Relaxed surfaces of NiCo3Sn6Te6 (R-3)

Miller indices refer to the conventional cell with roughly a = 13.0 Å, c = 8.0 Å. A slab's termination, or an adsorbate's site, needn't be the most stable one. Unless it was free, the lattice is the bulk crystal's, which may come from another functional.

A (02-21) slab (9 Co, 3 Ni, 18 Sn and 18 Te atoms, net moment 6.6 μB), relaxed in r2SCAN with the first 16 atoms held:
48
Lattice="9.2011 0 0 0.002 9.2011 0 0 0 26.7184" pbc="T T F"
Te 3.128 9.121 11.741
Sn 6.259 0 11.809
Te 4.682 3.157 11.772
Sn 4.602 6.113 11.955
Ni 2.301 2.301 12.597
Co 6.902 2.301 12.597
Co 2.302 6.901 12.597
Co 6.903 6.901 12.597
Sn 0.002 7.689 13.24
Te 9.122 1.444 13.423
Sn 7.545 4.601 13.385
Te 1.476 4.682 13.454
Te 6.047 7.727 14.817
Sn 6.114 1.659 14.897
Sn 3.091 7.544 14.898
Te 3.158 1.476 14.978
Te 7.756 4.474 7.057
Te 0.145 7.772 7.228
Sn 1.548 4.554 7.408
Sn 0.112 1.429 7.624
Co 2.36 2.3 8.106
Co 7.039 2.332 8.087
Ni 7.065 6.824 8.116
Co 2.293 6.855 8.062
Te 6.165 0.043 8.686
Sn 4.68 3.085 8.664
Te 4.584 6.035 8.734
Sn 3.074 9.187 8.717
Sn 7.704 2.99 10.346
Te 1.429 3.15 10.275
Sn 1.528 6.24 10.324
Te 7.786 6.052 10.431
Sn 1.609 4.612 16.394
Te 7.722 4.564 16.379
Te 0.057 7.798 16.417
Sn 9.159 1.515 16.542
Co 2.265 2.327 17.196
Co 6.841 2.308 17.218
Co 2.285 6.924 17.226
Ni 6.869 6.939 17.262
Sn 4.559 3.186 17.542
Sn 3.113 0.026 17.781
Te 4.509 5.981 17.985
Te 6.029 0.103 18.246
Sn 7.834 3.349 19.271
Sn 1.269 6.078 19.333
Te 1.549 3.108 19.496
Te 7.642 6.189 19.802

A (02-21) slab (9 Co, 3 Ni, 18 Sn and 18 Te atoms, net moment 3.1 μB), relaxed in r2SCAN:
48
Lattice="9.2011 0 0 0.002 9.2011 0 0 0 28.0814" pbc="T T F"
Te 2.351 1.563 7.122
Sn 2.688 7.802 7.059
Te 7.758 4.462 8.477
Te 0.05 7.739 8.545
Sn 1.563 4.586 8.879
Sn 0.074 1.39 9.018
Co 2.318 6.895 9.412
Co 7.017 2.335 9.509
Co 2.314 2.301 9.594
Ni 7.036 6.788 9.566
Te 6.141 0.031 10.083
Sn 4.645 3.045 10.063
Te 4.58 6.019 10.139
Sn 3.024 9.191 10.166
Te 1.434 3.135 11.728
Sn 1.538 6.299 11.738
Sn 7.684 3.014 11.782
Te 7.8 6.05 11.886
Sn 6.259 9.192 13.15
Te 4.682 3.161 13.202
Te 3.132 9.118 13.166
Sn 4.605 6.119 13.35
Ni 2.301 2.301 14.041
Co 6.902 2.301 14.041
Co 2.302 6.901 14.041
Co 6.903 6.901 14.041
Sn 9.201 7.683 14.731
Te 9.122 1.44 14.88
Sn 7.547 4.61 14.931
Te 1.472 4.684 14.916
Te 6.006 7.752 16.195
Sn 6.119 1.587 16.3
Sn 3.067 7.504 16.343
Te 3.168 1.467 16.354
Sn 1.58 4.612 17.915
Te 0.024 7.784 17.942
Sn 9.158 1.556 18.019
Te 7.662 4.571 17.998
Co 2.289 2.301 18.487
Ni 6.77 7.014 18.515
Co 6.787 2.266 18.573
Co 2.287 6.908 18.669
Sn 4.529 3.212 19.063
Sn 3.04 0.016 19.202
Te 4.555 6.063 19.537
Te 6.045 0.139 19.605
Te 2.252 3.038 20.96
Sn 1.916 6.001 21.023

A (10-11) slab (6 Co, 2 Ni, 12 Sn and 12 Te atoms, net moment 2.3 μB), relaxed in r2SCAN with the first 11 atoms held:
32
Lattice="7.9678 0 0 -2.6551 7.5124 0 0 0 26.282" pbc="T T F"
Te 7.043 0.752 11.441
Co 1.328 1.877 11.463
Te 3.58 3.003 11.485
Ni 3.984 5.633 11.463
Sn 0.084 3.722 12.635
Te 1.638 6.243 12.563
Sn 1.829 0.735 13.647
Sn 5.227 1.936 13.705
Te 5.34 5.685 13.752
Co 6.639 3.755 14.716
Co 1.328 7.511 14.716
Te 2.624 1.69 7.052
Sn 4.373 4.088 7.089
Sn -0.127 5.602 7.56
Co 6.563 3.696 8.28
Co 1.274 7.445 8.279
Te 2.722 5.554 9.025
Sn 0.846 2.867 9.172
Sn 5.324 1.77 9.275
Sn 2.577 0.009 10.378
Te -1.675 5.043 10.412
Te -0.036 1.811 15.592
Sn 3.499 6.826 15.74
Sn 0.123 5.549 15.842
Te 3.66 1.304 16.881
Sn 5.377 3.756 16.867
Ni 1.294 1.823 17.737
Te 1.914 4.371 17.916
Co 4.065 5.663 17.868
Te -1.658 6.75 18.141
Sn 5.601 0.153 18.862
Te -0.822 2.545 19.03

A (01-12) slab (9 Co, 3 Ni, 18 Sn and 18 Te atoms, net moment 3.5 μB), relaxed in r2SCAN with the first 19 atoms held:
48
Lattice="7.9678 0 0 0 13.0108 0 0 0 27.3512" pbc="T T F"
Te 1.638 7.583 11.545
Sn 7.142 9.861 11.481
Te 3.58 4.238 12.232
Sn 2.571 1.069 12.683
Te 5.283 11.821 12.697
Co 1.328 3.253 12.776
Co 1.328 9.758 12.776
Sn 0.084 5.436 12.868
Te 5.34 7.695 12.854
Te 7.043 2.267 13.319
Te 1.017 11.933 14.006
Sn 3.481 9.655 14.07
Sn 0.083 8.586 14.621
Ni 6.639 0 14.654
Sn 5.227 4.425 14.687
Co 6.639 6.505 14.654
Sn 1.829 3.356 15.238
Te 4.293 1.078 15.302
Te 6.235 10.744 15.989
Te 6.238 1.308 7.413
Te 0.518 11.328 8.603
Ni 0.183 0.813 8.861
Sn 7.909 7.746 9.029
Te 2.681 1.182 9.073
Co 6.641 3.136 9.068
Co 6.526 9.858 9.144
Sn 5.453 12.119 9.171
Te 4.32 8.772 9.393
Te 6.312 5.465 10.098
Sn 0.762 2.805 10.426
Sn 2.526 10.913 10.827
Sn 5.288 2.094 10.925
Co 3.961 13.01 10.937
Ni 4.056 6.605 10.971
Sn 4.992 7.449 16.267
Co 4.027 3.244 16.498
Te 7.945 5.383 16.479
Co 3.996 9.729 16.522
Sn 2.67 11.828 16.516
Te 7.921 1.195 16.724
Te 1.735 8.74 17.24
Te 3.753 5.42 17.83
Sn 6.135 3.525 17.978
Sn 2.892 1.858 18.103
Co 1.389 12.955 18.286
Sn 0.019 10.892 18.375
Sn 4.873 10.29 18.799
Te 3.378 12.572 19.879

A (11-20) slab (12 Co, 4 Ni, 24 Sn and 24 Te atoms, net moment 7.7 μB), relaxed in r2SCAN:
64
Lattice="9.2011 0 0 0.0041 13.0137 0 0 0 27.2908" pbc="T T F"
Co 2.229 9.982 7.387
Te 1.453 5.91 7.983
Te 6.188 12.308 8.08
Te 9.109 9.707 8.214
Sn 3.397 11.987 8.249
Te 4.664 3.136 8.324
Sn 7.786 5.145 8.464
Te 1.438 1.991 9.161
Ni 2.594 4.171 9.306
Sn 3.17 8.651 9.324
Sn 7.708 2.262 9.409
Te 6.058 8.637 9.359
Sn 9.203 11.918 10.18
Sn 4.638 5.419 10.288
Co 2.282 6.522 10.322
Co 2.323 12.998 10.341
Co 6.94 0.068 10.376
Sn 4.627 1.051 10.447
Co 6.886 6.512 10.396
Sn 9.19 7.615 10.355
Te 3.189 10.9 11.329
Te 7.824 4.479 11.505
Sn 6.179 10.936 11.474
Sn 1.548 4.468 11.646
Te 9.131 9.762 12.412
Sn 1.625 1.098 12.507
Te 4.546 3.212 12.519
Te 3.113 7.436 12.527
Sn 6.213 7.617 12.54
Te 7.736 0.951 12.575
Ni 2.311 9.773 13.587
Co 6.908 9.774 13.616
Co 2.298 3.24 13.675
Ni 6.894 3.241 13.704
Te 1.469 12.063 14.716
Sn 2.992 5.397 14.751
Te 6.092 5.578 14.764
Te 4.659 9.801 14.771
Sn 7.58 11.916 14.784
Te 0.074 3.252 14.878
Sn 7.657 8.546 15.645
Sn 3.026 2.077 15.817
Te 1.381 8.535 15.786
Te 6.016 2.114 15.962
Sn 4.579 11.963 16.844
Sn 0.015 5.399 16.936
Co 2.319 6.502 16.895
Co 2.265 12.945 16.914
Co 6.882 0.016 16.95
Co 6.923 6.492 16.968
Sn 4.567 7.595 17.003
Sn 0.002 1.095 17.11
Te 3.147 4.377 17.931
Sn 1.497 10.751 17.882
Sn 6.035 4.363 17.967
Ni 6.612 8.842 17.985
Te 7.767 11.023 18.13
Sn 1.419 7.869 18.827
Sn 5.808 1.026 19.042
Te 4.541 9.877 18.967
Te 0.096 3.307 19.077
Te 3.018 0.705 19.211
Te 7.752 7.104 19.308
Co 6.976 3.032 19.904

A (02-21) slab (6 Co, 2 Ni, 12 Sn and 12 Te atoms), relaxed in RPBE with the first 12 atoms held:
32
Lattice="9.345 0 0 0.0032 9.345 0 0 0 22.2203" pbc="T T F"
Sn 7.809 2.988 10.332
Te 1.48 3.168 10.259
Sn 1.539 6.358 10.334
Te 7.868 6.177 10.408
Te 4.749 3.194 11.837
Te 3.172 9.271 11.813
Sn 6.358 0.001 11.87
Sn 4.676 6.21 12.018
Ni 2.338 2.337 12.669
Co 7.01 2.337 12.669
Co 2.339 7.01 12.669
Co 7.012 7.01 12.669
Te 7.852 4.565 7.022
Te 0.125 7.856 7.21
Sn 1.605 4.609 7.326
Sn 0.121 1.476 7.529
Co 7.144 2.384 8.021
Co 2.311 6.961 8.024
Ni 7.167 6.958 8.064
Co 2.353 2.363 8.166
Sn 3.132 0.007 8.461
Sn 4.721 3.119 8.525
Te 6.271 0.048 8.649
Te 4.644 6.145 8.673
Sn 0.003 7.867 13.016
Sn 7.845 4.677 13.257
Te 9.278 1.414 13.415
Te 1.527 4.767 13.678
Sn 3.35 8.121 14.758
Sn 6.1 1.566 14.958
Te 6.299 7.845 14.982
Te 3.119 1.69 15.115

A (02-21) slab (6 Co, 2 Ni, 12 Sn and 12 Te atoms), relaxed in RPBE with the first 16 atoms held:
32
Lattice="9.345 0 0 0.0032 9.345 0 0 0 22.2203" pbc="T T F"
Te 7.851 4.565 5.772
Te 0.125 7.856 5.96
Sn 1.605 4.61 6.075
Sn 0.12 1.476 6.279
Co 7.144 2.384 6.771
Co 2.311 6.961 6.775
Ni 7.167 6.958 6.815
Co 2.352 2.363 6.916
Sn 3.132 0.007 7.21
Sn 4.721 3.119 7.274
Te 6.271 0.048 7.4
Te 4.644 6.145 7.423
Te 1.48 3.168 9.009
Sn 7.809 2.988 9.082
Sn 1.539 6.358 9.084
Te 7.868 6.177 9.158
Te 3.138 9.319 10.414
Sn 6.289 0.007 10.531
Te 4.739 3.209 10.561
Sn 4.657 6.21 10.655
Co 6.987 2.345 11.411
Ni 2.314 2.372 11.393
Co 2.308 7.036 11.393
Co 6.984 7.034 11.388
Sn 9.319 7.898 11.74
Sn 7.811 4.695 11.998
Te 9.254 1.434 12.155
Te 1.497 4.799 12.409
Sn 3.358 8.163 13.41
Sn 6.075 1.55 13.676
Te 6.277 7.84 13.704
Te 3.1 1.697 13.831

A (02-21) slab with H added as an adsorbate (6 Co, 1 H, 2 Ni, 12 Sn and 12 Te atoms), relaxed in RPBE with the first 16 atoms held:
33
Lattice="9.345 0 0 0.0032 9.345 0 0 0 22.2203" pbc="T T F"
Te 3.119 1.69 5.855
Sn 6.099 1.566 6.014
Te 6.298 7.845 5.989
Sn 3.349 8.121 6.212
Te 1.527 4.767 7.292
Te 9.278 1.413 7.555
Sn 7.845 4.677 7.713
Sn 0.003 7.867 7.955
Ni 2.338 2.337 8.301
Co 7.01 2.337 8.301
Co 2.339 7.01 8.301
Co 7.012 7.01 8.301
Sn 4.676 6.21 8.952
Sn 6.358 0.001 9.101
Te 4.749 3.194 9.133
Te 3.172 9.271 9.158
Te 7.922 6.173 10.537
Sn 7.817 3.012 10.617
Te 1.49 3.182 10.621
Sn 1.619 6.294 10.638
Te 6.259 0.026 12.333
Sn 4.724 3.108 12.336
Te 4.675 6.123 12.315
Sn 3.123 9.31 12.366
Co 2.376 2.306 12.803
Co 7.137 2.366 12.915
Ni 7.189 6.939 12.897
Co 2.333 6.941 12.952
Sn 0.108 1.437 13.319
Sn 1.587 4.587 13.573
Te 0.142 7.846 13.773
Te 7.867 4.54 13.919
H 2.948 1.926 14.149

A (02-21) slab with H added as an adsorbate (6 Co, 1 H, 2 Ni, 12 Sn and 12 Te atoms), relaxed in RPBE with the first 16 atoms held:
33
Lattice="9.345 0 0 0.0032 9.345 0 0 0 22.2203" pbc="T T F"
Te 3.119 1.69 5.855
Sn 6.099 1.566 6.014
Te 6.298 7.845 5.989
Sn 3.349 8.121 6.212
Te 1.527 4.767 7.292
Te 9.278 1.413 7.555
Sn 7.845 4.677 7.713
Sn 0.003 7.867 7.955
Ni 2.338 2.337 8.301
Co 7.01 2.337 8.301
Co 2.339 7.01 8.301
Co 7.012 7.01 8.301
Sn 4.676 6.21 8.952
Sn 6.358 0.001 9.101
Te 4.749 3.194 9.133
Te 3.172 9.271 9.158
Te 7.937 6.165 10.527
Sn 7.817 3.006 10.626
Te 1.476 3.227 10.599
Sn 1.642 6.317 10.659
Te 6.271 0.025 12.319
Te 4.702 6.117 12.268
Sn 4.723 3.101 12.399
Sn 3.133 9.331 12.483
Co 2.339 2.365 12.698
Co 7.151 2.36 12.925
Ni 7.186 6.941 12.864
Co 2.379 6.976 13.037
Sn 0.136 1.439 13.376
Sn 1.681 4.598 13.656
Te 0.096 7.829 13.804
Te 7.892 4.527 13.917
H 2.997 7.692 14.228

A (02-21) slab with O added as an adsorbate (6 Co, 2 Ni, 1 O, 12 Sn and 12 Te atoms), relaxed in RPBE with the first 16 atoms held:
33
Lattice="9.345 0 0 0.0032 9.345 0 0 0 22.2203" pbc="T T F"
Te 3.119 1.69 5.855
Sn 6.099 1.566 6.014
Te 6.298 7.845 5.989
Sn 3.349 8.121 6.212
Te 1.527 4.767 7.292
Te 9.278 1.413 7.555
Sn 7.845 4.677 7.713
Sn 0.003 7.867 7.955
Ni 2.338 2.337 8.301
Co 7.01 2.337 8.301
Co 2.339 7.01 8.301
Co 7.012 7.01 8.301
Sn 4.676 6.21 8.952
Sn 6.358 0.001 9.101
Te 4.749 3.194 9.133
Te 3.172 9.271 9.158
Te 7.933 6.189 10.546
Sn 7.793 3.033 10.622
Te 1.483 3.188 10.606
Sn 1.649 6.274 10.646
Te 6.245 0.023 12.299
Sn 4.679 3.101 12.341
Te 4.664 6.129 12.285
Sn 3.059 9.268 12.345
Co 2.293 2.306 12.728
Co 7.09 2.373 12.905
Ni 7.21 6.949 12.898
Co 2.331 6.895 12.996
Sn 0.003 1.361 13.432
Sn 1.441 4.557 13.843
Te 0.148 7.787 13.91
Te 7.774 4.539 13.955
O 1.505 2.508 14.513

A (02-21) slab with O added as an adsorbate (6 Co, 2 Ni, 1 O, 12 Sn and 12 Te atoms), relaxed in RPBE with the first 16 atoms held:
33
Lattice="9.345 0 0 0.0032 9.345 0 0 0 22.2203" pbc="T T F"
Te 7.851 4.565 5.772
Te 0.125 7.856 5.96
Sn 1.605 4.61 6.075
Sn 0.12 1.476 6.279
Co 7.144 2.384 6.771
Co 2.311 6.961 6.775
Ni 7.167 6.958 6.815
Co 2.352 2.363 6.916
Sn 3.132 0.007 7.21
Sn 4.721 3.119 7.274
Te 6.271 0.048 7.4
Te 4.644 6.145 7.423
Te 1.48 3.168 9.009
Sn 7.809 2.988 9.082
Sn 1.539 6.358 9.084
Te 7.868 6.177 9.158
Te 3.151 9.312 10.394
Te 4.749 3.189 10.461
Sn 4.679 6.174 10.632
Sn 6.322 0.023 10.672
Ni 2.366 2.364 11.384
Co 6.982 2.38 11.427
Co 2.32 7.025 11.393
Co 7.016 7 11.36
Sn 9.34 7.929 11.743
Sn 7.938 4.738 12.087
Te 9.267 1.462 12.198
Te 1.644 4.788 12.493
O 6.718 3.524 13.219
Sn 3.481 8.19 13.329
Te 6.287 7.638 13.704
Te 3.252 1.692 13.801
Sn 6.338 1.651 14.074

A (02-21) slab with O added as an adsorbate (6 Co, 2 Ni, 1 O, 12 Sn and 12 Te atoms), relaxed in RPBE with the first 16 atoms held:
33
Lattice="9.345 0 0 0.0032 9.345 0 0 0 22.2203" pbc="T T F"
Te 3.119 1.69 5.855
Sn 6.099 1.566 6.014
Te 6.298 7.845 5.989
Sn 3.349 8.121 6.212
Te 1.527 4.767 7.292
Te 9.278 1.413 7.555
Sn 7.845 4.677 7.713
Sn 0.003 7.867 7.955
Ni 2.338 2.337 8.301
Co 7.01 2.337 8.301
Co 2.339 7.01 8.301
Co 7.012 7.01 8.301
Sn 4.676 6.21 8.952
Sn 6.358 0.001 9.101
Te 4.749 3.194 9.133
Te 3.172 9.271 9.158
Sn 7.828 2.992 10.636
Te 1.474 3.178 10.618
Te 7.911 6.171 10.554
Sn 1.612 6.316 10.634
Sn 3.109 0.031 12.316
Te 6.247 0.056 12.339
Te 4.635 6.182 12.278
Sn 4.739 3.24 12.645
Co 2.308 2.396 12.793
Ni 7.168 6.939 12.91
Co 2.318 7.005 12.931
Co 7.116 2.402 12.964
Sn 0.064 1.493 13.377
Sn 1.557 4.703 13.746
Te 0.109 7.898 13.741
Te 7.719 4.563 14.062
O 3.222 3.342 14.197
